Relaxed structures: V5Pd

Biaxial strain was applied to V5Pd in the (001) plane. Positive strain is tensile. Indices refer to the conventional cell of the ordered crystal (C2/m). On the cubic axes of the simpler crystal in which V and Pd aren't told apart, (001) is of the type {310}. The atoms and the rest of the lattice relaxed, so that the only stress is the imposed one.

V5Pd (C2/m), relaxed in PBEsol:
{"group": "C2/m", "cell": {"a": 9.34, "b": 3.024, "c": 5.896, "beta": 108.46}, "sites": [["Pd", "2c", 0, 0, 0.5], ["V", "2a", 0, 0, 0], ["V", "4i", 0.169, 0.5, 0.8442], ["V", "4i", 0.1732, 0.5, 0.3264]]}

V5Pd (C2/m), relaxed in r2SCAN+rVV10:
{"group": "C2/m", "cell": {"a": 9.395, "b": 3.034, "c": 5.92, "beta": 108.61}, "sites": [["Pd", "2c", 0, 0, 0.5], ["V", "2a", 0, 0, 0], ["V", "4i", 0.1689, 0.5, 0.8439], ["V", "4i", 0.1728, 0.5, 0.3269]]}

V5Pd (C2/m), relaxed in HSE06:
{"group": "C2/m", "cell": {"a": 9.4, "b": 3.023, "c": 5.906, "beta": 108.81}, "sites": [["Pd", "2c", 0, 0, 0.5], ["V", "2a", 0, 0, 0], ["V", "4i", 0.1687, 0.5, 0.8449], ["V", "4i", 0.1734, 0.5, 0.3268]]}

V5Pd (C2/m), -0.75% biaxial strain in the (001) plane, relaxed in r2SCAN:
{"group": "C2/m", "cell": {"a": 9.353, "b": 3.02, "c": 5.966, "beta": 108.28}, "sites": [["Pd", "2c", 0, 0, 0.5], ["V", "2a", 0, 0, 0], ["V", "4i", 0.1688, 0.5, 0.8439], ["V", "4i", 0.1731, 0.5, 0.3265]]}

V5Pd (C2/m), -0.75% biaxial strain in the (001) plane, relaxed in PBEsol:
{"group": "C2/m", "cell": {"a": 9.27, "b": 3.001, "c": 5.928, "beta": 108.13}, "sites": [["Pd", "2c", 0, 0, 0.5], ["V", "2a", 0, 0, 0], ["V", "4i", 0.1686, 0.5, 0.8441], ["V", "4i", 0.1737, 0.5, 0.3262]]}

V5Pd (C2/m), -0.75% biaxial strain in the (001) plane, relaxed in HSE06:
{"group": "C2/m", "cell": {"a": 9.33, "b": 3.0, "c": 5.936, "beta": 108.4}, "sites": [["Pd", "2c", 0, 0, 0.5], ["V", "2a", 0, 0, 0], ["V", "4i", 0.1686, 0.5, 0.8447], ["V", "4i", 0.1738, 0.5, 0.3266]]}

V5Pd (C2/m), -1.5% biaxial strain in the (001) plane, relaxed in r2SCAN:
{"group": "C2/m", "cell": {"a": 9.282, "b": 2.997, "c": 5.997, "beta": 107.93}, "sites": [["Pd", "2c", 0, 0, 0.5], ["V", "2a", 0, 0, 0], ["V", "4i", 0.1684, 0.5, 0.8437], ["V", "4i", 0.1734, 0.5, 0.3262]]}

V5Pd (C2/m), -1.5% biaxial strain in the (001) plane, relaxed in PBEsol:
{"group": "C2/m", "cell": {"a": 9.2, "b": 2.979, "c": 5.961, "beta": 107.79}, "sites": [["Pd", "2c", 0, 0, 0.5], ["V", "2a", 0, 0, 0], ["V", "4i", 0.1682, 0.5, 0.8439], ["V", "4i", 0.1741, 0.5, 0.3259]]}

V5Pd (C2/m), -1.5% biaxial strain in the (001) plane, relaxed in HSE06:
{"group": "C2/m", "cell": {"a": 9.259, "b": 2.977, "c": 5.965, "beta": 108.03}, "sites": [["Pd", "2c", 0, 0, 0.5], ["V", "2a", 0, 0, 0], ["V", "4i", 0.1684, 0.5, 0.8445], ["V", "4i", 0.174, 0.5, 0.3264]]}

V5Pd (C2/m), -2.25% biaxial strain in the (001) plane, relaxed in r2SCAN:
{"group": "C2/m", "cell": {"a": 9.211, "b": 2.974, "c": 6.031, "beta": 107.55}, "sites": [["Pd", "2c", 0, 0, 0.5], ["V", "2a", 0, 0, 0], ["V", "4i", 0.1681, 0.5, 0.8436], ["V", "4i", 0.1738, 0.5, 0.3259]]}

V5Pd (C2/m), -2.25% biaxial strain in the (001) plane, relaxed in PBEsol:
{"group": "C2/m", "cell": {"a": 9.13, "b": 2.956, "c": 5.996, "beta": 107.43}, "sites": [["Pd", "2c", 0, 0, 0.5], ["V", "2a", 0, 0, 0], ["V", "4i", 0.1677, 0.5, 0.8438], ["V", "4i", 0.1746, 0.5, 0.3255]]}

V5Pd (C2/m), -2.25% biaxial strain in the (001) plane, relaxed in r2SCAN+rVV10:
{"group": "C2/m", "cell": {"a": 9.184, "b": 2.965, "c": 6.015, "beta": 107.54}, "sites": [["Pd", "2c", 0, 0, 0.5], ["V", "2a", 0, 0, 0], ["V", "4i", 0.1679, 0.5, 0.8435], ["V", "4i", 0.1739, 0.5, 0.3262]]}

V5Pd (C2/m), -2.25% biaxial strain in the (001) plane, relaxed in HSE06:
{"group": "C2/m", "cell": {"a": 9.189, "b": 2.955, "c": 5.996, "beta": 107.67}, "sites": [["Pd", "2c", 0, 0, 0.5], ["V", "2a", 0, 0, 0], ["V", "4i", 0.1683, 0.5, 0.8444], ["V", "4i", 0.1742, 0.5, 0.3261]]}

V5Pd (C2/m), -2.25% biaxial strain in the (001) plane, other dimensions held, relaxed in r2SCAN:
{"group": "C2/m", "cell": {"a": 9.211, "b": 2.974, "c": 5.923, "beta": 108.26}, "sites": [["Pd", "2c", 0, 0, 0.5], ["V", "2a", 0, 0, 0], ["V", "4i", 0.1683, 0.5, 0.8438], ["V", "4i", 0.1735, 0.5, 0.3266]]}

V5Pd (C2/m), -2.25% biaxial strain in the (001) plane, other dimensions held, relaxed in PBEsol:
{"group": "C2/m", "cell": {"a": 9.13, "b": 2.956, "c": 5.883, "beta": 108.07}, "sites": [["Pd", "2c", 0, 0, 0.5], ["V", "2a", 0, 0, 0], ["V", "4i", 0.168, 0.5, 0.844], ["V", "4i", 0.1742, 0.5, 0.3263]]}

V5Pd (C2/m), -2.25% biaxial strain in the (001) plane, other dimensions held, relaxed in HSE06:
{"group": "C2/m", "cell": {"a": 9.189, "b": 2.955, "c": 5.893, "beta": 108.43}, "sites": [["Pd", "2c", 0, 0, 0.5], ["V", "2a", 0, 0, 0], ["V", "4i", 0.1683, 0.5, 0.8446], ["V", "4i", 0.174, 0.5, 0.3268]]}
